Relaxed structures: Im-3m V(110) on Ia-3 Y2O3(110)

12 cells of V(110) on 1 of Y2O3(110), with [001] along [1-1-1]; the film is strained by +2.6% and +2.6% in the plane and −4.0% along its normal. The learned potential PET-MAD placed the film on the substrate, for up to three pairs of terminations. DFT then relaxed up to 6 Å on each side of the interface, with the rest of the substrate held and the rest of the film rigid, and the same atoms of each slab alone.

The interface (O60V72Y40), relaxed in r2SCAN+rVV10:
172
Lattice="9.167 0 0 -3.0557 8.6428 0 0 0 43.2" pbc="T T F"
O 5.155 0.825 6.922
O 5.423 8.007 6.936
Y 1.737 5.123 6.97
O 3.927 5.138 7.01
O -0.431 5.522 7.132
Y 4.38 2.929 7.17
Y -1.753 7.263 7.184
Y 7.308 1.183 7.343
O 2.05 3.072 7.256
O 6.492 3.27 7.318
Y 4.395 6.605 8.548
O -0.757 8.548 8.548
O 2.039 6.404 8.679
O -0.489 2.272 8.833
Y -1.496 4.283 8.799
Y 1.501 8.625 8.866
O 6.604 6.33 8.954
O 6.793 0.095 9.201
Y 1.686 2.013 9.151
O 4.019 2.173 9.194
O 6.594 3.25 10.612
O 4.067 5.609 10.591
Y -1.328 7.403 10.565
O -0.473 5.261 10.696
Y 7.82 1.367 10.775
Y 1.728 5.679 10.795
O 2.052 3.471 10.862
O 0.835 7.836 10.937
O 0.85 0.788 10.951
Y 4.398 3.394 11.016
O 3.917 8.638 12.325
Y 7.441 4.462 12.401
O -2.329 6.713 12.406
O 3.783 1.839 12.563
Y 1.528 2.161 12.644
Y 4.583 6.482 12.644
O -0.727 2.482 12.726
O 2.329 6.251 12.882
Y 1.726 8.502 12.888
O 5.25 4.326 12.964
Y 7.838 0.94 14.272
O 0.994 0.853 14.433
O 2.194 3.515 14.352
O -0.862 5.123 14.36
Y 4.385 2.96 14.515
Y -1.726 7.282 14.515
O 0.473 7.704 14.598
O 5.638 1.08 14.679
O 5.117 7.377 14.671
Y 1.329 5.542 14.759
O 8.173 2.119 16.149
Y 1.329 2.301 16.143
O 5.385 4.231 16.067
O 2.583 6.624 16.305
Y 4.583 0 16.387
Y -1.528 4.321 16.387
O 3.529 2.018 16.468
Y 4.782 6.342 16.63
O -2.061 6.524 16.625
O 0.727 4.412 16.706
Y 4.782 3.101 18.015
O 0.994 1.265 18.103
O 0.473 7.563 18.094
O 5.638 0.939 18.175
Y 7.838 1.361 18.258
Y 1.726 5.683 18.258
O 5.117 7.789 18.34
O 6.973 3.52 18.413
O 3.917 5.128 18.422
Y -1.726 7.703 18.501
O 0.849 4.324 19.831
Y 4.399 0.152 19.864
O 3.789 2.399 19.902
O 6.819 6.16 20.026
Y 1.531 2.174 20.134
Y 4.571 6.481 20.147
O 2.323 6.802 20.241
O 8.443 1.895 20.413
Y -1.333 4.174 20.358
O -0.859 8.64 20.366
O 5.291 0.811 21.792
Y 1.732 5.261 21.821
O 4.046 5.169 21.911
Y -1.696 7.37 21.906
Y 4.419 2.972 22.028
O 5.292 7.764 21.987
O 2.068 3.092 22.146
O 6.636 3.387 22.096
O -0.502 5.496 22.151
Y 7.429 1.183 22.368
O 2.282 0.113 23.204
Y 4.312 6.564 23.699
Y 1.362 8.514 23.67
Y -1.405 4.314 23.802
O 2.084 6.378 23.768
O -0.562 2.266 23.976
Y 1.737 2.009 24.056
O 4.144 2.123 24.078
O 6.656 0.012 24.153
O 6.41 5.747 24.959
V 1.842 6.253 25.843
V 4.562 2.158 25.912
V 8.173 2.074 25.966
V 3.525 8.518 26.069
V -1.279 6.29 26.303
V 6.318 4.095 26.383
V 3.312 4.322 26.423
V 5.01 6.327 26.424
V 0.281 4.266 26.5
V 0.307 8.431 26.539
V -2.609 8.586 26.547
V 1.855 2.11 26.812
V 6.412 1.989 28.086
V 1.88 8.511 28.233
V -1.275 4.164 28.33
V 4.876 4.19 28.299
V 0.316 6.354 28.286
V 3.349 6.395 28.259
V 4.893 8.526 28.255
V 0.205 2.022 28.433
V 3.477 2.028 28.407
V 1.823 4.254 28.398
V 6.412 6.328 28.352
V -1.208 8.475 28.439
V 3.348 8.526 30.238
V 4.908 2.039 30.307
V 7.9 2.017 30.319
V 3.376 4.222 30.345
V 6.41 4.162 30.322
V 1.855 6.367 30.313
V 1.84 2.045 30.426
V 0.273 4.207 30.355
V -1.239 6.335 30.373
V 4.856 6.359 30.37
V -2.795 8.509 30.388
V 0.351 8.493 30.367
V 0.299 2.036 32.332
V 3.355 2.036 32.332
V 6.411 2.036 32.332
V -1.228 4.196 32.332
V 1.827 4.196 32.332
V 4.883 4.196 32.332
V 0.299 6.357 32.332
V 3.355 6.357 32.332
V 6.411 6.357 32.332
V -1.228 8.518 32.332
V 1.827 8.518 32.332
V 4.883 8.518 32.332
V 1.823 2.033 34.405
V 4.878 2.033 34.405
V 7.934 2.033 34.405
V 0.295 4.193 34.405
V 3.35 4.193 34.405
V 6.406 4.193 34.405
V -1.233 6.354 34.405
V 1.823 6.354 34.405
V 4.878 6.354 34.405
V -2.761 8.515 34.405
V 0.295 8.515 34.405
V 3.351 8.515 34.405
V 0.29 2.029 36.285
V 3.346 2.029 36.285
V 6.401 2.029 36.285
V -1.238 4.19 36.285
V 1.818 4.19 36.285
V 4.874 4.19 36.285
V 0.29 6.35 36.285
V 3.346 6.35 36.285
V 6.401 6.35 36.285
V -1.238 8.511 36.285
V 1.818 8.511 36.285
V 4.873 8.511 36.285

The strained slab of Im-3m V(110) alone (V72), relaxed in r2SCAN+rVV10:
72
Lattice="9.167 0 0 -3.0557 8.6428 0 0 0 23.04" pbc="T T F"
V 1.824 2.053 6.636
V 4.879 2.053 6.636
V 7.935 2.053 6.636
V 0.296 4.213 6.636
V 3.351 4.213 6.636
V 6.407 4.213 6.636
V -1.232 6.374 6.636
V 1.823 6.374 6.636
V 4.879 6.374 6.636
V -2.76 8.535 6.636
V 0.296 8.535 6.636
V 3.351 8.535 6.636
V 0.297 2.053 8.53
V 3.353 2.053 8.53
V 6.408 2.053 8.53
V -1.231 4.213 8.53
V 1.825 4.213 8.53
V 4.881 4.213 8.53
V 0.297 6.374 8.53
V 3.353 6.374 8.53
V 6.409 6.374 8.53
V -1.231 8.535 8.53
V 1.825 8.535 8.53
V 4.881 8.535 8.53
V 1.827 2.053 10.568
V 4.882 2.053 10.568
V 7.938 2.053 10.568
V 0.299 4.214 10.568
V 3.355 4.214 10.568
V 6.41 4.214 10.568
V -1.229 6.374 10.568
V 1.827 6.374 10.568
V 4.882 6.374 10.568
V -2.757 8.535 10.568
V 0.299 8.535 10.568
V 3.355 8.535 10.568
V 0.298 2.054 12.52
V 3.354 2.054 12.52
V 6.41 2.054 12.52
V -1.23 4.214 12.52
V 1.826 4.214 12.52
V 4.882 4.214 12.52
V 0.298 6.375 12.52
V 3.354 6.375 12.52
V 6.41 6.375 12.52
V -1.23 8.536 12.52
V 1.826 8.536 12.52
V 4.882 8.536 12.52
V 1.822 2.051 14.592
V 4.877 2.051 14.592
V 7.933 2.051 14.592
V 0.294 4.211 14.592
V 3.349 4.211 14.592
V 6.405 4.211 14.592
V -1.234 6.372 14.592
V 1.822 6.372 14.592
V 4.877 6.372 14.592
V -2.762 8.533 14.592
V 0.294 8.533 14.592
V 3.349 8.533 14.592
V 0.289 2.047 16.472
V 3.345 2.047 16.472
V 6.4 2.047 16.472
V -1.239 4.208 16.472
V 1.817 4.208 16.472
V 4.872 4.208 16.472
V 0.289 6.369 16.472
V 3.345 6.369 16.472
V 6.4 6.369 16.472
V -1.239 8.529 16.472
V 1.817 8.529 16.472
V 4.872 8.529 16.472

The interface (O60V72Y40), relaxed in r2SCAN+rVV10:
172
Lattice="9.167 0 0 -3.0557 8.6428 0 0 0 43.2" pbc="T T F"
O 3.828 2.338 7.028
O 0.858 4.26 6.965
Y 4.315 0.217 7.154
O 6.652 5.924 7.184
O 2.449 6.985 7.226
Y 1.542 2.227 7.333
Y 4.61 6.529 7.361
O -0.659 1.963 7.536
Y -1.24 4.171 7.508
O 2.268 0.02 7.573
Y 1.724 5.346 8.675
O 5.252 7.834 8.909
O 5.252 0.819 8.974
O 4.039 5.229 8.951
Y -1.715 7.266 8.985
Y 4.409 2.998 9.064
O 6.603 3.384 9.206
O -0.465 5.402 9.208
Y 7.477 1.26 9.312
O 2.087 3.108 9.251
O -0.732 8.544 10.621
O 2.057 6.441 10.696
Y 4.379 6.633 10.742
O -0.462 2.312 10.888
Y 4.58 0.002 10.974
Y -1.515 4.332 10.96
O 6.586 6.342 11.022
Y 1.736 2.026 11.191
O 4.054 2.213 11.192
O 6.852 0.077 11.284
Y -1.329 7.422 12.581
O 6.584 3.242 12.66
O -0.473 5.26 12.742
O 4.05 5.587 12.669
Y 7.838 1.361 12.824
Y 1.726 5.683 12.824
O 2.061 3.468 12.907
O 0.862 0.806 12.988
O 0.861 7.841 12.98
Y 4.385 3.381 13.067
O 3.917 8.638 14.376
Y 7.441 4.462 14.452
O -2.329 6.713 14.457
O 3.783 1.839 14.614
Y 1.528 2.161 14.695
Y 4.583 6.482 14.695
O -0.727 2.482 14.777
O 2.329 6.251 14.933
Y 1.726 8.502 14.939
O 5.25 4.326 15.015
Y 7.838 0.94 16.323
O 2.194 3.515 16.403
O -0.862 5.123 16.411
O 0.994 0.853 16.484
Y 4.385 2.96 16.567
Y -1.726 7.282 16.567
O 0.473 7.704 16.649
O 5.638 1.08 16.73
O 5.117 7.377 16.722
Y 1.329 5.542 16.81
O 5.385 4.231 18.119
O 8.173 2.119 18.2
Y 1.329 2.301 18.195
Y 4.583 0 18.438
Y -1.528 4.321 18.438
O 2.583 6.624 18.357
O 3.529 2.018 18.519
Y 4.782 6.342 18.681
O -2.061 6.524 18.676
O 0.727 4.412 18.757
O 0.979 1.237 20.128
Y 4.79 3.093 20.081
O 0.468 7.554 20.141
O 5.634 0.924 20.227
Y 7.821 1.35 20.273
Y 1.743 5.687 20.274
O 5.124 7.756 20.442
O 6.971 3.541 20.496
O 3.923 5.101 20.486
Y -1.738 7.685 20.549
O 0.793 4.358 21.82
Y 4.365 0.102 21.947
O 3.753 2.335 21.92
Y 1.501 2.151 22.152
O 6.862 6.136 22.154
O 2.415 6.819 22.159
O 8.426 1.995 22.324
Y 4.616 6.407 22.269
O 2.158 0.008 22.464
Y -1.322 4.194 22.53
Y 1.761 5.327 23.646
O 5.184 7.786 23.947
O 5.215 0.674 23.958
Y 7.373 1.123 23.978
Y -1.712 7.328 24.028
Y 4.263 2.809 24.093
O 1.987 3.153 24.084
O 4.076 5.091 24.166
O -0.356 5.425 24.311
O 6.637 3.393 24.515
V 1.616 3.065 25.94
V 1.933 8.617 25.862
V -0.958 4.284 25.964
V 5.613 4.779 25.956
V 4.759 7.57 25.991
V 3.271 5.489 26.154
V 0.557 6.364 26.162
V 2.564 0.389 26.424
V 6.599 2.292 26.398
V 0.066 1.139 26.484
V -2.123 6.846 26.734
V 3.959 2.576 26.798
V 7.16 0.488 28.136
V 1.128 4.815 28.061
V 2.63 6.988 28.061
V -0.441 2.673 28.177
V 6.187 3.427 28.244
V 5.099 6.242 28.2
V 4.736 1.11 28.324
V 2.063 1.922 28.347
V 3.613 4.234 28.312
V -1.364 5.459 28.256
V 0.116 7.641 28.265
V -2.531 8.443 28.407
V -0.921 4.09 30.192
V 3.126 5.553 30.213
V 0.602 6.241 30.215
V 4.623 7.689 30.249
V 2.142 8.389 30.228
V 2.644 0.458 30.318
V 0.045 1.227 30.302
V 6.702 1.919 30.262
V 4.146 2.668 30.302
V 1.587 3.411 30.256
V 5.684 4.817 30.271
V -1.982 6.929 30.32
V 7.206 0.49 32.247
V 4.66 1.21 32.247
V 2.114 1.93 32.247
V -0.433 2.651 32.247
V 6.188 3.371 32.247
V 3.641 4.091 32.247
V 1.095 4.811 32.247
V -1.452 5.532 32.247
V 5.169 6.252 32.247
V 2.623 6.972 32.247
V 0.076 7.692 32.247
V -2.47 8.412 32.247
V 2.621 0.485 34.32
V 0.075 1.205 34.32
V 6.696 1.925 34.32
V 4.149 2.645 34.32
V 1.603 3.366 34.32
V -0.944 4.086 34.32
V 5.677 4.806 34.32
V 3.131 5.526 34.32
V 0.584 6.246 34.32
V -1.962 6.967 34.32
V 4.658 7.687 34.32
V 2.112 8.407 34.32
V 7.203 0.479 36.2
V 4.657 1.199 36.2
V 2.111 1.919 36.2
V -0.436 2.64 36.2
V 6.185 3.36 36.2
V 3.638 4.08 36.2
V 1.092 4.8 36.2
V -1.454 5.521 36.2
V 5.166 6.241 36.2
V 2.62 6.961 36.2
V 0.073 7.681 36.2
V -2.473 8.402 36.2
